Relaxed structures from a DFT study of these cases:
- solid Ga(CH2tBu)(acac)(Me) (CH2tBu has SMILES CC(C)(C)[CH2-]); molecular crystal, 4 formula units per primitive cell, hypothetical packing copied from the In analogue
- gaseous Ga(CH2tBu)(acac)(Me) (CH2tBu has SMILES CC(C)(C)[CH2-]); 4 formula units per primitive cell, hypothetical packing copied from the In analogue

They can include metastable forms, forms that only their symmetry keeps from distorting, and reference structures, such as a clean host or a free molecule. Many lattices were held, and may come from another functional.

The crystal (GaC11H21O2), relaxed in rev-vdW-DF2 with the lattice free:
{"group": "P2_1/c", "cell": {"a": 11.136, "b": 7.028, "c": 17.741, "beta": 113.08}, "sites": [["C", "4e", 0.0408, 0.5183, 0.4003], ["C", "4e", 0.0504, 0.7425, 0.2927], ["C", "4e", 0.054, 0.6311, 0.9246], ["C", "4e", 0.1, 0.7044, 0.3851], ["C", "4e", 0.2503, 0.6926, 0.4233], ["C", "4e", 0.3096, 0.184, 0.5678], ["C", "4e", 0.3109, 0.7024, 0.6635], ["C", "4e", 0.352, 0.2238, 0.374], ["C", "4e", 0.3684, 0.7188, 0.2492], ["C", "4e", 0.4406, 0.2285, 0.1157], ["C", "4e", 0.4893, 0.7099, 0.8036], ["Ga", "4e", 0.3394, 0.5017, 0.381], ["H", "4e", 0.0535, 0.1194, 0.6026], ["H", "4e", 0.0567, 0.2388, 0.7336], ["H", "4e", 0.0668, 0.0251, 0.1266], ["H", "4e", 0.0701, 0.1049, 0.8729], ["H", "4e", 0.0721, 0.0086, 0.9666], ["H", "4e", 0.0746, 0.6255, 0.2598], ["H", "4e", 0.0849, 0.6524, 0.9912], ["H", "4e", 0.0939, 0.0062, 0.4149], ["H", "4e", 0.0945, 0.6266, 0.7806], ["H", "4e", 0.2139, 0.7362, 0.1295], ["H", "4e", 0.2427, 0.209, 0.0278], ["H", "4e", 0.2608, 0.1525, 0.3682], ["H", "4e", 0.267, 0.1192, 0.608], ["H", "4e", 0.285, 0.6674, 0.4899], ["H", "4e", 0.2921, 0.6692, 0.9156], ["H", "4e", 0.303, 0.5462, 0.6657], ["H", "4e", 0.3211, 0.0716, 0.5276], ["H", "4e", 0.3732, 0.1861, 0.3202], ["H", "4e", 0.3752, 0.7322, 0.6309], ["H", "4e", 0.4314, 0.1696, 0.4295], ["H", "4e", 0.4653, 0.1009, 0.7202], ["O", "4e", 0.303, 0.5863, 0.2662], ["O", "4e", 0.4793, 0.1012, 0.0775]]}

A free molecule (11 C, 1 Ga, 21 H and 2 O atoms), relaxed in rev-vdW-DF2:
35
pbc="F F F"
H 0.621 3.666 -1.865
H 3.672 2.191 -2.434
H 3.684 2.591 -0.711
H 2.937 3.731 -1.879
H -2.572 2.851 -0.899
H -2.507 2.422 -2.614
H -1.677 3.906 -2.042
H -0.841 -3.726 2.092
H 0.859 -3.225 1.9
H -0.244 -3.193 0.501
H -0.771 -0.356 3.746
H 0.533 -1.567 3.828
H -1.169 -2.08 3.977
H -2.295 -0.252 1.678
H -2.713 -1.961 1.978
H -2.109 -1.454 0.381
H 1.2 -2.646 -1.975
H 0.536 -1.44 -3.112
H -0.563 -2.445 -2.131
H 1.444 -0.78 1.588
H 0.179 0.457 1.58
O 1.919 0.683 -1.155
O -0.947 0.793 -1.252
C 0.572 2.606 -1.618
C 1.793 1.929 -1.451
C -0.707 2.026 -1.533
C 3.089 2.673 -1.633
C -1.927 2.868 -1.792
C -0.175 -3.008 1.585
C -0.489 -1.382 3.459
C -2 -1.293 1.467
C -0.561 -1.562 1.933
C 0.397 -1.909 -2.127
C 0.409 -0.575 1.254
Ga 0.423 -0.54 -0.722

A free molecule (11 C, 1 Ga, 21 H and 2 O atoms), relaxed in rev-vdW-DF2:
35
pbc="F F F"
H -3.312 -0.879 -1.135
H -3.259 0.83 -2.702
H -1.756 0.896 -3.682
H -1.967 2.016 -2.329
H -2.532 -2.521 1.763
H -2.369 -3.771 0.522
H -3.699 -2.571 0.403
H -0.567 2.026 2.195
H -0.242 0.296 2.483
H -0.793 0.847 0.881
H 3.168 1.936 2.29
H 2.06 1.037 3.358
H 1.714 2.737 2.942
H 2.427 2.585 -0.061
H 0.972 3.359 0.615
H 0.813 2.118 -0.658
H 2.375 -3.046 -1.458
H 2.509 -1.719 -2.638
H 1.025 -2.707 -2.573
H 1.975 -0.729 1.628
H 2.962 0.184 0.487
O -0.194 0.136 -1.717
O -0.465 -1.987 0.189
C -2.23 -0.9 -1.005
C -1.478 0.02 -1.753
C -1.712 -1.829 -0.082
C -2.175 0.988 -2.669
C -2.65 -2.719 0.686
C -0.157 1.108 1.742
C 2.108 1.784 2.549
C 1.381 2.406 0.24
C 1.306 1.317 1.321
C 1.816 -2.246 -1.965
C 1.917 0.001 0.797
Ga 1.032 -1.002 -0.661
